Relaxed surfaces of BeZn3Te4 (I-42m)

Miller indices refer to the conventional cell with roughly a = 6.0 Å, c = 12.0 Å. A slab's termination, or an adsorbate's site, needn't be the most stable one. Unless it was free, the lattice is the bulk crystal's, which may come from another functional.

A (110) slab (3 Be, 12 Te and 9 Zn atoms), relaxed in r2SCAN with the first 8 atoms held:
24
Lattice="7.3403 0 0 -2.4319 6.9258 0 0 0 24.9828" pbc="T T F"
Zn 0 0 11.374
Te 0.121 2.653 11.374
Be 2.454 3.463 11.374
Te 2.446 5.933 11.374
Te 3.625 2.633 13.385
Zn 3.67 0 13.497
Zn -1.216 3.463 13.497
Te -1.261 6.096 13.608
Te -0.089 2.506 6.949
Te 2.515 6.179 6.949
Zn 2.109 3.707 7.646
Be 7.016 0.23 7.662
Zn -1.174 3.426 9.17
Te -1.238 6.08 9.156
Zn 1.287 6.899 9.17
Te 3.66 2.609 9.411
Te 0.024 2.462 15.605
Te 2.593 6.087 15.605
Zn 2.508 3.425 15.688
Be -2.413 6.912 15.668
Zn 3.342 0.261 17.214
Zn 5.769 3.686 17.214
Te -1.391 6.188 17.77
Te 3.544 2.69 18.001

A (102) slab (5 Be, 20 Te and 15 Zn atoms), relaxed in r2SCAN:
40
Lattice="6.0025 0 0 0 16.9582 0 0 0 22.9388" pbc="T T F"
Te 1.482 4.268 6.951
Te 1.532 8.635 7.066
Te 1.591 12.581 7.072
Te 1.32 16.932 7.18
Zn 2.663 2.108 7.744
Zn 2.664 6.421 7.722
Be 2.685 10.592 7.789
Zn 2.669 14.815 7.757
Zn 0.173 4.248 9.237
Te 4.706 2.033 9.339
Zn 0.131 8.487 9.302
Te 4.529 10.61 9.293
Zn 0.14 12.713 9.269
Be 0.097 16.95 9.299
Te 4.688 14.924 9.353
Te 4.563 6.35 9.463
Te 1.498 0.011 11.37
Zn 3.103 2.118 11.431
Te 1.672 4.34 11.444
Be 3.126 6.355 11.469
Te 1.672 8.369 11.495
Zn 3.103 10.591 11.507
Zn 3.091 14.834 11.469
Te 1.498 12.698 11.569
Te 4.563 6.359 13.476
Te 4.529 2.099 13.645
Zn 0.131 4.222 13.637
Te 4.706 10.676 13.6
Be 0.097 12.717 13.64
Te 4.688 14.743 13.585
Zn 0.173 8.461 13.701
Zn 0.14 16.955 13.67
Be 2.685 2.117 15.15
Zn 2.664 6.288 15.217
Zn 2.663 10.601 15.195
Zn 2.669 14.852 15.182
Te 1.32 12.735 15.759
Te 1.591 0.129 15.867
Te 1.532 4.074 15.873
Te 1.482 8.441 15.987

A (001) slab (3 Be, 12 Te and 9 Zn atoms), relaxed in r2SCAN:
24
Lattice="6.0025 0 0 0 6.0025 0 0 0 32.2265" pbc="T T F"
Zn 0 3.001 8.421
Te 4.385 1.204 8.61
Te 1.617 4.799 8.61
Be 0 0 10.122
Zn 3.001 3.001 10.096
Te 1.406 1.441 11.564
Te 4.597 4.561 11.564
Zn 3.001 0 13.1
Zn 0 3.001 13.144
Te 4.417 1.574 14.681
Te 1.585 4.428 14.681
Zn 0 0 16.113
Be 3.001 3.001 16.113
Te 1.585 1.574 17.546
Te 4.417 4.428 17.546
Zn 3.001 0 19.127
Zn 0 3.001 19.082
Te 4.597 1.441 20.662
Te 1.406 4.561 20.662
Be 0 0 22.104
Zn 3.001 3.001 22.131
Te 1.617 1.204 23.617
Te 4.385 4.799 23.617
Zn 0 3.001 23.806
